Relaxed structures: P4/mbm Mo3B2(201) on F-43m CuI(110)

1 cell of Mo3B2(201) on 2 of CuI(110), with [010] along [001]; the film is strained by −0.4% and −2.7% in the plane and +1.0% along its normal. The learned potential PET-MAD placed the film on the substrate, for up to three pairs of terminations. DFT then relaxed up to 6 Å on each side of the interface, with the rest of the substrate held and the rest of the film rigid, and the same atoms of each slab alone.

The interface (24 B, 18 Cu, 18 I and 36 Mo atoms), relaxed in r2SCAN+rVV10:
96
Lattice="0 5.9851 0 -8.4643 0 0 0 0 44.8" pbc="T T F"
I -6.365 1.431 7.096
I -2.132 1.431 7.096
Cu -4.25 0.667 8.287
Cu -0.018 0.667 8.287
Cu -6.327 2.717 9.278
Cu -2.095 2.717 9.278
I -8.451 4.346 9.41
I -4.219 4.346 9.41
Cu -8.458 5.941 11.411
Cu -4.226 5.941 11.411
I -6.344 1.448 11.533
I -2.112 1.448 11.533
Cu -6.348 2.993 13.607
Cu -2.116 2.993 13.607
I -4.232 4.489 13.607
I 0 4.489 13.607
Cu -4.232 0 15.723
Cu 0 0 15.723
I -6.348 1.496 15.723
I -2.116 1.496 15.723
Cu -6.348 2.993 17.839
Cu -2.116 2.993 17.839
I -4.232 4.489 17.839
I 0 4.489 17.839
Cu -8.428 0.032 19.917
I -2.162 1.395 19.861
I -6.369 1.552 19.985
Cu -4.348 5.932 19.994
Cu -2.13 3.221 21.596
I -4.285 4.428 22.067
I -0.023 4.58 22.059
Cu -6.433 2.965 22.229
I -1.85 1.967 23.949
I -6.227 0.942 23.967
Cu -1.067 5.477 24.439
Cu -3.767 0.268 24.78
B -7.039 3.26 26.047
B -2.784 4.819 25.966
Mo -0.8 3.646 26.219
Mo -5.055 4.361 26.259
Mo -7.415 5.537 26.292
Mo -3.192 2.535 26.405
Mo -5.645 1.584 26.733
Mo -1.379 0.533 26.832
B -7.914 1.887 26.76
B -3.673 0.194 26.857
B -4.76 3.19 28.139
B -0.517 4.876 28.13
Mo -7.069 3.579 28.315
Mo -2.795 4.453 28.291
Mo -5.226 5.52 28.546
Mo -0.976 2.526 28.601
Mo -7.633 0.559 28.888
Mo -3.432 1.481 28.903
B -1.451 0.206 29.087
B -5.695 1.863 29.077
B -2.546 3.2 30.286
B -6.779 4.864 30.287
Mo -4.822 3.575 30.444
Mo -0.59 4.495 30.448
Mo -7.237 2.53 30.788
Mo -3.011 5.524 30.792
Mo -5.423 0.572 31.118
Mo -1.193 1.5 31.118
B -7.69 0.21 31.269
B -3.458 1.858 31.269
B -0.332 3.204 32.474
B -4.568 4.852 32.475
Mo -2.596 3.562 32.625
Mo -6.835 4.49 32.626
Mo -5.013 2.531 32.956
Mo -0.782 5.521 32.956
Mo -3.198 0.566 33.293
Mo -7.431 1.505 33.295
B -5.473 0.196 33.458
B -1.239 1.87 33.459
B -6.566 3.205 34.674
B -2.336 4.847 34.674
Mo -0.374 3.572 34.827
Mo -4.606 4.482 34.823
Mo -2.796 2.528 35.188
Mo -7.029 5.524 35.19
Mo -0.953 0.593 35.434
Mo -5.185 1.474 35.433
B -3.245 0.187 35.604
B -7.477 1.879 35.606
Mo -6.599 3.496 36.937
Mo -2.369 4.556 36.936
B -4.327 3.212 37.111
B -0.095 4.845 37.106
Mo -0.593 2.502 37.308
Mo -4.826 5.551 37.309
Mo -7.18 0.684 37.49
Mo -2.948 1.385 37.489
B -0.972 0.244 37.744
B -5.203 1.821 37.744

The strained slab of P4/mbm Mo3B2(201) alone (24 B and 36 Mo atoms), relaxed in r2SCAN+rVV10:
60
Lattice="0 5.9851 0 -8.4643 0 0 0 0 25.6" pbc="T T F"
B -7.055 3.218 6.931
B -2.822 4.828 6.931
Mo -0.842 3.689 7.192
Mo -5.075 4.358 7.192
Mo -3.183 2.534 7.323
Mo -7.415 5.513 7.322
B -3.712 0.216 7.506
B -7.944 1.846 7.507
Mo -1.421 0.52 7.721
Mo -5.653 1.541 7.72
B -4.781 3.176 9.069
B -0.549 4.871 9.069
Mo -7.07 3.607 9.258
Mo -2.838 4.439 9.258
Mo -0.981 2.528 9.488
Mo -5.213 5.518 9.488
Mo -7.667 0.566 9.843
Mo -3.435 1.496 9.844
B -1.477 0.203 9.992
B -5.708 1.858 9.992
B -2.556 3.186 11.214
B -6.788 4.861 11.214
Mo -4.839 3.561 11.389
Mo -0.607 4.486 11.388
Mo -7.25 2.525 11.717
Mo -3.018 5.52 11.718
Mo -5.431 0.568 12.048
Mo -1.201 1.496 12.048
B -7.698 0.205 12.199
B -3.466 1.854 12.2
B -0.34 3.199 13.404
B -4.575 4.848 13.406
Mo -2.604 3.557 13.556
Mo -6.843 4.486 13.556
Mo -5.02 2.527 13.886
Mo -0.79 5.517 13.887
Mo -3.206 0.561 14.223
Mo -7.439 1.5 14.225
B -5.481 0.191 14.389
B -1.247 1.866 14.389
B -6.574 3.201 15.604
B -2.344 4.843 15.604
Mo -0.382 3.568 15.757
Mo -4.614 4.478 15.753
Mo -2.804 2.524 16.118
Mo -7.037 5.52 16.12
Mo -0.961 0.589 16.364
Mo -5.193 1.47 16.363
B -3.253 0.183 16.535
B -7.485 1.875 16.536
Mo -6.607 3.492 17.867
Mo -2.377 4.552 17.866
B -4.335 3.208 18.041
B -0.103 4.84 18.037
Mo -0.601 2.498 18.238
Mo -4.834 5.547 18.239
Mo -7.188 0.679 18.42
Mo -2.956 1.38 18.419
B -0.98 0.24 18.674
B -5.211 1.817 18.674
